Relaxed structures from a DFT study of randomly placed Si atoms on Ir sites in IrSi (Pnma); 6.0 per 100 lattice sites, or 12% of the Ir sites

They can include metastable forms, forms that only their symmetry keeps from distorting, and reference structures, such as a clean host or a free molecule. Many lattices were held, and may come from another functional. Learned potentials proposed many of the starting structures, and made any amorphous part.

A periodic cell (88 Ir and 112 Si atoms), relaxed in PBEsol with the lattice free:
200
Lattice="-5.3815 -3.5395 12.0512 -5.3833 14.1532 -0.0013 -10.7577 -7.0732 -6.0219" pbc="T T T"
Si -14.415 2.639 -5.61
Ir -10.769 -6.244 -4.844
Ir -10.485 -2.579 -4.793
Ir -13.445 0.902 -4.247
Ir -13.345 4.337 -4.22
Ir -13.451 7.996 -4.239
Ir -13.332 -2.869 -4.069
Si -8.006 -2.656 -3.93
Si -11.498 -4.427 -3.596
Si -17.012 6.15 -3.559
Si -11.773 -0.899 -3.473
Si -11.706 2.589 -3.527
Si -11.791 6.166 -3.516
Si -11.634 9.596 -3.472
Si -9.738 0.884 -2.559
Si -9.865 7.772 -2.641
Si -9.78 -6.225 -2.54
Si -15.185 0.899 -2.54
Si -15.172 4.353 -2.543
Si -9.947 -2.608 -2.397
Si -4.656 -2.544 -2.382
Si -10.018 4.397 -2.425
Si -13.304 -4.43 -1.861
Ir -7.999 -4.217 -1.856
Ir -8.092 -1.028 -1.913
Ir -8.123 2.865 -1.913
Ir -8.107 5.993 -1.895
Ir -13.533 6.186 -1.853
Si -8.049 9.365 -1.896
Ir -13.5 -0.946 -1.824
Ir -13.513 2.646 -1.803
Ir -10.469 9.623 -1.253
Ir -10.817 -4.493 -1.242
Ir -10.789 -0.752 -1.179
Ir -5.41 -0.678 -1.168
Ir -10.816 2.533 -1.225
Ir -5.428 2.568 -1.175
Ir -16.282 6.078 -1.193
Ir -10.834 6.236 -1.205
Ir -5.382 6.178 -1.11
Ir -16.244 2.616 -1.044
Si -17.981 4.399 -0.637
Si -12.517 8.017 -0.556
Si -12.378 -2.578 -0.465
Si -12.559 0.853 -0.493
Si -7.227 0.93 -0.546
Si -1.765 0.888 -0.522
Si -12.533 4.431 -0.531
Si -7.039 11.586 -0.484
Si -12.436 -6.22 -0.41
Si -7.037 -2.587 -0.431
Si -7.031 4.4 -0.409
Si -7.097 7.722 -0.388
Si -14.397 -1.026 0.389
Si -9.05 -0.885 0.419
Si -14.269 2.593 0.445
Si -3.646 2.639 0.45
Si -9.095 6.152 0.432
Si -14.378 6.326 0.378
Si -14.23 -4.363 0.521
Si -8.98 -4.394 0.461
Si -3.64 -0.832 0.473
Si -9.09 2.703 0.472
Si -3.593 6.117 0.572
Si -9.121 9.694 0.719
Si -16.066 4.439 0.856
Ir -16.069 -2.873 1.066
Ir -10.724 -6.2 1.199
Ir -10.703 -2.73 1.178
Ir -5.321 -2.618 1.199
Si -16.108 0.842 1.199
Ir -5.417 0.913 1.23
Ir -10.878 0.987 1.24
Ir -10.903 4.459 1.198
Ir -10.769 7.926 1.197
Ir -5.338 11.408 1.206
Ir -5.323 4.412 1.298
Ir -5.371 8.002 1.254
Ir -8.154 0.866 1.745
Ir -13.433 -6.172 1.808
Ir -8.024 -2.569 1.83
Ir -13.65 0.723 1.816
Ir -18.517 4.444 1.762
Ir -13.757 4.471 1.773
Ir -8.105 4.48 1.797
Ir -8.074 7.884 1.799
Ir -13.442 7.97 1.802
Ir -8.027 11.541 1.779
Ir -13.392 -2.505 1.903
Ir -2.695 0.905 1.878
Si -6.559 2.66 2.323
Si -11.85 9.744 2.267
Si -11.544 -0.896 2.402
Si -16.985 -1.037 2.526
Si -6.359 -0.843 2.523
Si -11.652 -4.424 2.551
Si -17.113 2.603 2.575
Si -11.743 2.72 2.552
Si -11.795 6.198 2.55
Si -6.32 6.213 2.56
Si -17.091 6.329 2.6
Si -6.411 9.693 2.572
Si -15.26 -2.857 3.406
Si -4.385 -2.589 3.419
Si -4.591 1.004 3.418
Si -9.838 4.498 3.434
Si -9.817 7.818 3.417
Si -15.185 -6.217 3.453
Si -9.748 -6.176 3.497
Si -9.758 -2.641 3.472
Si -9.859 0.957 3.498
Si -4.475 4.532 3.524
Si -15.088 0.931 3.668
Si -15.09 4.479 3.7
Si -13.482 -1.092 3.953
Ir -18.794 -0.715 4.147
Si -2.739 -0.625 4.053
Ir -13.449 -7.976 4.218
Ir -13.405 -4.401 4.209
Ir -8.148 -0.816 4.177
Ir -18.86 2.46 4.16
Ir -13.441 2.66 4.225
Ir -8.102 6.186 4.233
Ir -8.368 9.735 4.192
Ir -7.724 -4.427 4.291
Ir -7.906 2.707 4.269
Ir -13.465 6.233 4.273
Ir -16.138 -8.027 4.728
Ir -15.884 -0.963 4.748
Ir -16.147 -4.525 4.783
Ir -10.623 -4.398 4.808
Ir -11.033 -0.933 4.787
Ir -5.204 -0.862 4.807
Ir -16.163 2.677 4.775
Ir -10.674 2.785 4.844
Ir -16.157 6.234 4.842
Si -5.514 2.73 4.901
Ir -10.789 6.213 4.861
Ir -5.444 6.315 4.936
Si -10.813 9.664 5.139
Si -12.224 1.019 5.319
Si -12.397 -6.177 5.388
Si -17.923 -2.658 5.498
Si -7.106 -2.466 5.537
Si -17.926 4.371 5.508
Si -7.221 7.976 5.502
Si -12.414 -2.797 5.608
Si -7.254 0.84 5.58
Si -17.774 0.859 5.63
Si -12.463 4.464 5.584
Si -7.208 4.529 5.627
Si -12.549 7.878 5.705
Si -14.475 -8.058 6.436
Si -14.415 -4.325 6.418
Si -9.141 -0.843 6.431
Si -8.936 -4.232 6.46
Si -19.773 2.599 6.529
Si -14.396 2.805 6.469
Si -9.093 6.107 6.506
Si -8.973 2.658 6.561
Si -14.476 6.193 6.575
Si -8.876 9.758 6.594
Si -3.812 -0.828 6.738
Si -14.647 -1.004 6.757
Ir -5.385 1.107 7.037
Ir -5.227 -2.717 7.115
Ir -16.152 -2.778 7.171
Ir -10.688 -2.613 7.201
Ir -15.845 0.973 7.216
Ir -10.702 4.336 7.246
Ir -16.135 4.351 7.181
Ir -10.999 -6.185 7.333
Ir -11.018 0.917 7.312
Ir -10.727 8.105 7.274
Ir -13.408 -2.658 7.835
Ir -7.955 -2.507 7.818
Ir -8.164 0.807 7.825
Ir -13.4 4.506 7.932
Ir -7.998 4.462 7.916
Si -13.766 8.172 7.883
Si -8.234 7.825 7.957
Si -13.381 0.941 8.137
Si -6.303 -0.809 8.486
Si -11.559 6.15 8.457
Si -11.635 -4.275 8.606
Si -11.649 -0.965 8.623
Si -6.448 2.59 8.601
Si -11.689 9.873 8.593
Si -11.614 2.745 8.702
Si -4.285 -2.674 9.453
Si -9.687 -2.597 9.488
Si -9.849 0.841 9.597
Si -9.733 4.403 9.593
Si -10.022 7.983 9.67
Ir -8.112 -4.559 10.125
Ir -8.075 -0.845 10.265
Ir -8.1 2.561 10.315
Ir -10.953 6.14 10.83
Ir -10.789 9.859 10.85
Si -7.053 0.824 11.662

A periodic cell (88 Ir and 112 Si atoms), relaxed in PBEsol with the lattice free:
200
Lattice="10.7348 3.5133 6.049 0.0188 -14.1616 6.0664 5.3658 -7.067 -12.0792" pbc="T T T"
Ir 5.386 -9.768 -10.9
Ir 8.134 -6.204 -10.257
Si 6.31 -9.728 -8.624
Si 6.311 -6.249 -8.622
Si 6.414 -13.265 -8.317
Ir 7.995 -11.432 -7.824
Ir 8.066 -8.005 -7.836
Ir 5.242 -11.464 -7.312
Ir 5.351 -8.001 -7.254
Ir 5.336 -4.421 -7.253
Ir 5.353 -15.074 -7.233
Ir 10.768 -8.112 -7.212
Ir 10.727 -4.381 -7.209
Si 3.743 -6.189 -6.828
Si 8.992 -13.223 -6.508
Si 9.018 -6.277 -6.517
Si 9.004 -9.705 -6.43
Si 7.076 -18.651 -5.558
Si 7.099 -11.502 -5.594
Si 7.068 -8.03 -5.583
Si 12.51 -7.979 -5.56
Si 7.065 -4.63 -5.644
Si 12.456 -4.477 -5.626
Si 7.1 -15.062 -5.528
Ir 5.308 -13.151 -4.851
Ir 5.408 -9.888 -4.888
Ir 5.343 -20.346 -4.825
Ir 5.385 -16.874 -4.831
Ir 10.751 -13.199 -4.821
Ir 10.714 -6.211 -4.813
Ir 5.089 -6.093 -4.826
Ir 10.871 -9.759 -4.708
Si 2.652 -6.091 -4.464
Ir 13.718 -9.75 -4.291
Ir 13.409 -6.194 -4.257
Ir 13.306 -2.756 -4.286
Ir 8.1 -16.893 -4.233
Ir 8.034 -13.242 -4.221
Ir 8.104 -9.746 -4.179
Ir 7.954 -6.26 -4.226
Ir 2.733 -2.543 -4.19
Si 8.063 -2.641 -3.957
Si 9.67 -15.027 -3.767
Si 4.383 -15.021 -3.738
Si 4.45 -8.059 -3.707
Si 9.694 -7.984 -3.673
Si 4.397 -18.602 -3.493
Si 9.816 -18.595 -3.465
Si 9.761 -11.501 -3.459
Si 9.765 -4.536 -3.469
Si 15.16 -4.463 -3.519
Si 4.345 -11.499 -3.448
Si 15.035 -7.851 -3.431
Si 4.426 -4.309 -3.398
Si 11.841 -16.968 -2.567
Si 6.366 -16.935 -2.607
Si 6.295 -13.234 -2.605
Si 11.724 -13.162 -2.618
Si 6.314 -9.846 -2.612
Si 6.23 -6.155 -2.589
Si 11.708 -6.091 -2.591
Si 11.704 -2.681 -2.559
Si 11.813 -9.88 -2.55
Si 6.274 -2.711 -2.369
Ir 8.05 -18.681 -1.764
Ir 13.165 -15.064 -1.77
Ir 8.353 -15.008 -1.756
Ir 8.015 -11.52 -1.766
Ir 13.416 -11.542 -1.784
Ir 2.634 -11.337 -1.754
Ir 13.134 -7.99 -1.751
Ir 8.006 -4.507 -1.846
Ir 13.395 -4.485 -1.829
Ir 2.644 -4.23 -1.834
Ir 2.952 -15.102 -1.721
Ir 2.939 -8.143 -1.66
Ir 8.413 -7.787 -1.653
Si 5.367 -8.013 -1.46
Si 5.434 -15.111 -1.405
Ir 15.994 -15.022 -1.194
Ir 5.329 -11.535 -1.166
Ir 5.356 -0.865 -1.194
Ir 10.713 -11.543 -1.125
Ir 5.293 -4.475 -1.14
Ir 10.706 -4.36 -1.135
Ir 10.684 -1.06 -1.1
Si 10.722 -14.873 -0.995
Si 10.716 -7.737 -0.88
Si 9.095 -9.771 -0.677
Si 9.053 -16.893 -0.647
Si 3.657 -13.175 -0.634
Si 8.844 -2.701 -0.575
Si 14.323 -16.892 -0.518
Si 14.335 -9.753 -0.485
Si 14.346 -6.22 -0.453
Si 3.664 -2.515 -0.455
Si 3.734 -16.904 -0.354
Si 14.338 -13.299 -0.425
Si 8.934 -13.191 -0.381
Si 3.55 -6.113 -0.44
Si 3.805 -9.86 -0.247
Si 8.921 -6.002 -0.207
Si 6.804 -7.906 0.381
Si 12.534 -4.511 0.445
Si 6.927 -14.952 0.464
Si 7.055 -11.653 0.456
Si 12.416 -11.54 0.511
Si 1.707 -11.349 0.5
Si 1.853 -8.073 0.508
Si 7.034 -4.442 0.526
Si 1.772 -4.295 0.46
Si 7.054 -1.001 0.494
Si 1.71 -0.832 0.451
Si 12.482 -0.736 0.453
Si 12.599 -15.057 0.598
Si 12.574 -7.974 0.63
Si 10.69 -2.68 0.967
Ir 10.734 -13.494 1.176
Ir 10.772 -6.207 1.205
Ir 5.418 -2.702 1.213
Ir 5.691 -16.954 1.266
Ir 10.43 -16.789 1.289
Ir 5.131 -13.186 1.269
Ir 5.733 -9.88 1.323
Ir 10.451 -9.729 1.259
Ir 5.253 -6.088 1.333
Ir 2.383 -6.161 1.787
Ir 8.212 -2.702 1.801
Ir 2.709 -2.577 1.781
Ir 7.985 -13.29 1.867
Ir 13.414 -13.22 1.868
Ir 2.834 -9.781 1.937
Ir 13.299 -9.815 1.867
Ir 13.461 -6.172 1.896
Si 7.728 -6.298 1.994
Si 2.772 -13.283 2.15
Si 8.125 0.839 2.073
Si 8.152 -9.694 2.183
Si 9.851 -11.669 2.545
Si 4.463 -0.905 2.547
Si 4.555 -15.136 2.559
Si 4.439 -7.972 2.569
Si 9.949 -7.874 2.647
Si 9.855 -4.437 2.582
Si 4.343 -4.313 2.627
Si 9.891 -1.02 2.598
Si 9.797 -14.993 2.691
Si 4.488 -11.414 2.722
Si 6.421 -2.677 3.448
Si 11.652 0.855 3.548
Si 6.304 -13.254 3.562
Si 11.718 -13.332 3.573
Si 0.821 -13.241 3.603
Si 1.017 -9.75 3.552
Si 11.705 -9.726 3.566
Si 11.701 -6.12 3.59
Si 12.195 -2.734 3.628
Si 6.165 0.83 3.621
Si 6.325 -9.714 3.698
Si 6.026 -6.128 3.691
Ir 8.012 -7.771 4.027
Ir 8.056 -4.635 4.122
Ir 8.064 -0.745 4.118
Ir 8.02 -15.053 4.234
Ir 13.393 -15.006 4.235
Ir 2.695 -14.862 4.163
Ir 2.653 -11.697 4.219
Ir 8.089 -11.428 4.213
Ir 2.694 -7.983 4.254
Ir 10.81 -11.514 4.833
Ir 10.713 2.617 4.834
Ir 5.377 -11.527 4.936
Ir 5.349 -7.996 4.914
Ir 10.698 -7.977 4.896
Ir 5.365 -4.239 4.91
Ir 10.802 -4.217 4.855
Ir 10.733 -1.174 4.857
Si 9.153 -13.276 5.38
Si 8.84 -2.695 5.363
Si 9.089 -9.68 5.547
Si 3.633 -9.801 5.582
Si 9.096 -6.197 5.6
Si 9.083 0.827 5.584
Si 3.741 -13.293 5.697
Si 12.464 -11.625 6.502
Si 7.173 -11.407 6.505
Si 7.106 -7.974 6.507
Si 7.164 -4.471 6.52
Si 10.795 -2.689 6.938
Ir 10.817 -6.128 7.249
Ir 5.665 -13.264 7.32
Ir 10.558 -13.339 7.289
Ir 5.452 -9.77 7.319
Ir 11.07 -9.719 7.262
Ir 8.228 -9.713 7.825
Ir 8.1 -6.266 7.835
Si 9.907 -11.434 8.593
Si 9.813 -7.932 8.608
Si 9.771 -4.544 8.663
Ir 8.073 -11.742 10.155

A periodic cell (88 Ir and 112 Si atoms), relaxed in PBEsol with the lattice free:
200
Lattice="5.3793 -10.6065 -6.0718 -10.7312 -10.5798 -0.0198 -5.3799 7.0476 -12.1006" pbc="T T T"
Si -8.981 -11.467 -17.656
Ir -10.674 -13.406 -17.067
Ir -5.26 -9.902 -16.999
Ir -5.293 -6.17 -16.975
Ir -2.63 -2.661 -16.371
Ir -8.014 -13.371 -16.299
Ir -7.966 -9.622 -16.313
Ir -2.602 -6.377 -16.277
Si -6.55 -11.497 -15.829
Si -11.622 -11.489 -15.674
Si -6.231 -7.958 -15.689
Si -6.313 -4.351 -15.709
Si -0.936 -4.441 -15.586
Si -4.43 -2.584 -14.762
Si -9.796 -13.163 -14.719
Si -9.71 -9.656 -14.674
Si -4.385 -9.734 -14.737
Si -9.774 -6.167 -14.688
Si -4.457 -6.042 -14.731
Si -4.418 0.85 -14.693
Si -8.072 -15.072 -14.269
Si -2.683 -7.865 -14.249
Ir -8.075 -4.447 -13.977
Ir -2.666 -0.916 -13.958
Ir -7.796 -11.524 -13.878
Ir -13.387 -7.919 -13.871
Ir -7.881 -7.85 -13.911
Ir -2.588 -4.391 -13.941
Ir -8.352 -0.861 -13.922
Ir -10.616 -11.434 -13.36
Ir -5.069 -7.932 -13.39
Ir -0.302 -7.884 -13.4
Ir -5.35 -4.317 -13.435
Ir -5.483 -0.871 -13.387
Ir -5.368 2.611 -13.355
Si -5.397 -11.876 -13.295
Ir -10.64 -7.946 -13.321
Ir 0.33 -4.459 -13.345
Ir -10.855 -4.385 -13.327
Si -10.787 -0.868 -13.038
Si -12.322 -9.719 -12.843
Si -7.166 -2.662 -12.657
Si -1.443 -9.879 -12.635
Si -7.126 -9.629 -12.632
Si -12.431 -6.195 -12.61
Si -7.074 -6.105 -12.58
Si -1.672 -6.016 -12.559
Si -12.555 -2.741 -12.629
Si -1.646 -2.635 -12.619
Si -7.057 0.879 -12.585
Si -7.246 -13.372 -12.512
Si 1.6 -7.957 -11.778
Si -3.67 -1.043 -11.787
Si -9.061 -4.442 -11.732
Si -3.658 -4.32 -11.721
Si -9.048 2.621 -11.662
Si -3.711 2.718 -11.665
Si -3.618 -11.606 -11.606
Si -8.985 -11.441 -11.59
Si -8.918 -7.893 -11.635
Si -14.257 -4.466 -11.612
Si -3.734 -7.798 -11.455
Si -8.802 -0.854 -11.518
Si -9.119 -15.091 -11.327
Ir -5.374 -13.206 -11.045
Ir -5.333 -6.048 -10.979
Ir -5.399 -2.611 -10.963
Ir -10.735 -2.456 -11.034
Ir -5.342 4.574 -11.012
Ir -11.002 -9.722 -10.858
Ir 0.02 -6.256 -10.902
Ir -10.73 -6.246 -10.929
Ir 0.038 -2.627 -10.931
Ir -5.096 0.762 -10.863
Si -5.469 -9.647 -10.845
Si -0.099 -9.84 -10.59
Si -2.865 -9.755 -10.363
Ir -2.688 -13.369 -10.332
Ir -8.034 -13.282 -10.296
Ir -8.006 -9.677 -10.33
Ir -8.047 -6.081 -10.299
Ir -2.648 -6.052 -10.325
Ir -8.08 -2.755 -10.322
Ir -2.662 -2.626 -10.341
Ir -8.039 -17.076 -10.231
Ir -13.414 -6.216 -10.242
Ir -7.909 1.049 -10.214
Si -2.675 0.793 -9.98
Si -11.553 -4.395 -9.764
Si -6.105 2.651 -9.763
Si -6.336 -15.007 -9.574
Si -6.317 -7.76 -9.571
Si -6.374 -4.361 -9.554
Si -0.94 -4.353 -9.576
Si -6.439 -0.951 -9.553
Si -0.886 -11.746 -9.484
Si -6.327 -11.559 -9.548
Si -11.646 -7.895 -9.5
Si -1.113 -7.883 -9.518
Si -0.902 -0.991 -9.49
Si -4.424 -13.28 -8.699
Si -4.458 -5.988 -8.671
Si -9.815 -2.8 -8.708
Si -4.398 -2.678 -8.736
Si -4.446 4.311 -8.656
Si -4.408 -16.737 -8.597
Si -9.747 -13.217 -8.595
Si -9.769 -9.734 -8.639
Si -9.801 -6.243 -8.606
Si 0.881 -6.048 -8.643
Si -4.433 -9.855 -8.466
Si -4.669 0.765 -8.438
Si 1.201 -9.763 -8.269
Ir -8.086 -15.061 -7.929
Ir -2.706 -14.959 -7.871
Ir -2.671 -11.589 -7.923
Ir -8.07 -11.47 -7.913
Ir -7.968 -7.941 -7.858
Si 2.772 -7.651 -7.88
Ir -8.219 -4.465 -7.891
Ir -2.736 -4.344 -7.943
Ir -2.765 -0.749 -7.93
Ir -2.801 2.443 -7.948
Ir -8.261 -0.778 -7.821
Si -2.638 -7.877 -7.681
Ir -5.09 -7.904 -7.377
Ir -5.375 -18.581 -7.309
Ir -5.389 -14.942 -7.303
Ir -5.375 -11.616 -7.288
Ir -10.773 -11.464 -7.26
Ir -11.095 -4.487 -7.329
Ir -0.052 -4.375 -7.263
Ir -5.469 -4.3 -7.313
Ir -5.491 -1.163 -7.25
Ir 0.096 -11.555 -7.248
Ir -10.729 -8.025 -7.232
Si 0.125 -7.82 -7.136
Si -7.136 -13.265 -6.55
Si -1.77 -9.865 -6.566
Si -7.077 -9.736 -6.567
Si -1.744 -2.61 -6.561
Si -1.767 -16.636 -6.494
Si -1.696 -13.282 -6.496
Si 3.638 -9.645 -6.534
Si -12.427 -6.421 -6.515
Si -7.118 -6.141 -6.545
Si -1.777 -6.01 -6.503
Si -7.234 -2.73 -6.527
Si -1.724 0.846 -6.485
Si -7.006 -16.585 -6.441
Si -9.123 -4.446 -5.671
Si -3.653 -4.394 -5.696
Si -3.66 -14.946 -5.611
Si -8.982 -11.505 -5.63
Si -3.625 -11.537 -5.588
Si -8.96 -7.929 -5.574
Si 1.686 -4.411 -5.6
Si -3.69 -1.041 -5.59
Si 1.791 -11.525 -5.501
Si 1.919 -7.848 -5.406
Si -3.82 -7.908 -5.334
Ir 0.06 -9.501 -5.037
Ir 0.047 -6.336 -4.964
Ir -5.273 -16.761 -4.855
Ir -5.353 -9.773 -4.869
Ir -5.366 -6.068 -4.867
Ir -5.344 -13.209 -4.834
Ir -10.801 -9.765 -4.785
Ir -10.761 -6.105 -4.847
Ir -5.365 -2.796 -4.841
Ir 0.009 -2.648 -4.829
Ir -8.027 -13.255 -4.281
Ir -2.615 -13.266 -4.264
Ir -8.058 -9.757 -4.262
Ir -2.647 -9.711 -4.306
Ir -2.654 -6.11 -4.268
Ir -2.665 -2.755 -4.251
Ir -3.014 0.898 -4.3
Ir -8.072 -6.103 -4.239
Ir 2.749 -6.046 -4.192
Si -6.48 -7.922 -3.814
Si -1.177 -0.916 -3.733
Si -11.526 -7.928 -3.567
Si -0.916 -4.471 -3.567
Si -6.235 -14.966 -3.487
Si -6.387 -11.508 -3.495
Si -1.063 -7.933 -3.506
Si -6.352 -4.428 -3.423
Si -4.365 -9.83 -2.625
Si -9.688 -9.593 -2.579
Si -4.38 -6.043 -2.618
Si 0.967 -2.789 -2.649
Si -4.378 -2.718 -2.563
Ir -8.341 -11.525 -1.836
Ir -7.778 -7.883 -1.781
Ir -2.672 -4.445 -1.822
Ir -2.446 -0.898 -1.774
Ir -5.382 -4.444 -1.17
Si -0.076 -0.937 -0.96
Si -1.789 -2.779 -0.436
